Relaxed structures: Pb(001) on GeO2(101) (rutile structure)

The metal film is strained to fit the substrate, and the learned potential PET-MAD placed it. DFT then relaxed the substrate's upper half and the film's two nearest planes, with the rest of the film rigid.

The strained film alone (32 Pb atoms), relaxed in r2SCAN+rVV10:
32
Lattice="-5.2505 4.3976 0 -10.5011 -8.7952 0 0 0 30.4631" pbc="T T F"
Pb -10.16 -4.965 16.616
Pb -12.783 -2.746 16.631
Pb -6.182 0.556 16.614
Pb -5.557 -4.405 16.682
Pb -8.16 -2.168 16.66
Pb -3.556 -1.603 16.698
Pb -1.609 1.157 16.654
Pb -4.257 3.314 16.654
Pb -9.827 -7.394 19.005
Pb -12.464 -5.21 19.02
Pb -7.838 -4.677 18.99
Pb -10.463 -2.488 18.993
Pb -5.88 -1.934 19.014
Pb -8.499 0.275 19.01
Pb -3.907 0.797 19.01
Pb -6.509 3.022 19.038
Pb -10.14 -4.94 21.769
Pb -5.546 -4.39 21.769
Pb -12.765 -2.741 21.769
Pb -8.171 -2.192 21.769
Pb -3.577 -1.642 21.769
Pb -6.202 0.557 21.769
Pb -1.608 1.107 21.769
Pb -4.233 3.305 21.769
Pb -9.812 -7.414 24.246
Pb -12.437 -5.215 24.246
Pb -7.843 -4.665 24.246
Pb -10.468 -2.466 24.246
Pb -5.874 -1.917 24.246
Pb -8.499 0.282 24.246
Pb -3.905 0.832 24.246
Pb -6.53 3.031 24.246

The substrate's slab alone (32 Ge and 64 O atoms), relaxed in r2SCAN+rVV10:
96
Lattice="-5.2505 4.3976 0 -10.5011 -8.7952 0 0 0 30.4631" pbc="T T F"
O -9.733 -5.85 5.5
O -12.358 -5.141 5.5
O -7.107 -5.141 5.5
O -9.733 -1.453 5.5
O -4.482 -1.453 5.5
O -7.107 -0.744 5.5
O -1.857 -0.744 5.5
O -4.482 2.945 5.5
Ge -11.21 -6.256 6.359
Ge -13.835 -4.736 6.359
Ge -8.585 -4.736 6.359
Ge -11.21 -1.858 6.359
Ge -5.96 -1.858 6.359
Ge -8.585 -0.338 6.359
Ge -3.334 -0.338 6.359
Ge -5.96 2.539 6.359
O -9.86 -8.004 7.022
O -9.86 -3.606 7.022
O -4.609 -3.606 7.022
O -12.485 -2.987 7.022
O -7.234 -2.987 7.022
O -4.609 0.791 7.022
O -7.234 1.41 7.022
O -1.984 1.41 7.022
O -11.09 -5.695 8.081
O -13.715 -5.298 8.081
O -8.464 -5.298 8.081
O -11.09 -1.297 8.081
O -5.839 -1.297 8.081
O -8.464 -0.901 8.081
O -3.214 -0.901 8.081
O -5.839 3.101 8.081
Ge -12.573 -6.653 8.756
Ge -15.198 -4.34 8.756
Ge -9.948 -4.34 8.756
Ge -12.573 -2.256 8.756
Ge -7.322 -2.256 8.756
Ge -9.948 0.057 8.756
Ge -4.697 0.057 8.756
Ge -7.322 2.142 8.756
O -11.452 -7.941 9.501
O -11.452 -3.543 9.501
O -6.201 -3.543 9.501
O -14.077 -3.053 9.501
O -8.826 -3.053 9.501
O -6.201 0.854 9.501
O -8.826 1.344 9.501
O -3.576 1.344 9.501
O -12.646 -5.742 10.435
O -7.395 -5.742 10.435
O -10.02 -5.252 10.435
O -7.395 -1.344 10.435
O -2.145 -1.344 10.435
O -10.02 -0.854 10.435
O -4.77 -0.854 10.435
O -4.77 3.543 10.435
Ge -8.899 -6.539 11.18
Ge -11.524 -4.455 11.18
Ge -6.273 -4.455 11.18
Ge -8.899 -2.141 11.18
Ge -3.648 -2.141 11.18
Ge -6.273 -0.058 11.18
Ge -1.023 -0.058 11.18
Ge -3.648 2.256 11.18
O -10.377 -7.502 11.856
O -13.003 -3.493 11.856
O -7.752 -3.493 11.856
O -10.377 -3.104 11.856
O -5.127 -3.104 11.856
O -7.752 0.905 11.856
O -2.502 0.905 11.856
O -5.127 1.294 11.856
O -8.983 -5.811 12.914
O -11.609 -5.182 12.914
O -6.358 -5.182 12.914
O -8.983 -1.414 12.914
O -3.733 -1.414 12.914
O -6.358 -0.784 12.914
O -1.108 -0.784 12.914
O -3.733 2.984 12.914
Ge -10.237 -6.951 13.579
Ge -12.862 -4.043 13.579
Ge -7.612 -4.043 13.579
Ge -10.237 -2.553 13.579
Ge -4.986 -2.553 13.579
Ge -7.612 0.354 13.579
Ge -2.361 0.354 13.579
Ge -4.986 1.845 13.579
O -11.713 -7.337 14.44
O -14.338 -3.657 14.44
O -9.087 -3.657 14.44
O -11.713 -2.939 14.44
O -6.462 -2.939 14.44
O -9.087 0.741 14.44
O -3.837 0.741 14.44
O -6.462 1.458 14.44

The strained film alone (32 Pb atoms), relaxed in r2SCAN+rVV10:
32
Lattice="-5.2505 4.3976 0 -10.5011 -8.7952 0 0 0 30.4631" pbc="T T F"
Pb -10.103 -5.182 16.477
Pb -12.728 -2.983 16.477
Pb -8.134 -2.433 16.476
Pb -3.54 -1.884 16.477
Pb -10.759 -0.234 16.477
Pb -6.165 0.315 16.477
Pb -1.571 0.865 16.477
Pb -4.196 3.064 16.477
Pb -9.774 -7.655 18.84
Pb -12.4 -5.457 18.84
Pb -7.806 -4.907 18.84
Pb -10.431 -2.708 18.84
Pb -5.837 -2.158 18.84
Pb -8.462 0.041 18.84
Pb -3.868 0.59 18.84
Pb -6.493 2.789 18.84
Pb -10.102 -5.18 21.587
Pb -12.727 -2.981 21.587
Pb -8.133 -2.431 21.587
Pb -3.539 -1.882 21.587
Pb -10.758 -0.233 21.587
Pb -6.164 0.317 21.587
Pb -1.57 0.867 21.587
Pb -4.195 3.066 21.587
Pb -9.774 -7.654 24.064
Pb -12.399 -5.455 24.064
Pb -7.805 -4.905 24.064
Pb -10.43 -2.706 24.064
Pb -5.836 -2.156 24.064
Pb -8.461 0.042 24.064
Pb -3.867 0.592 24.064
Pb -6.492 2.791 24.064
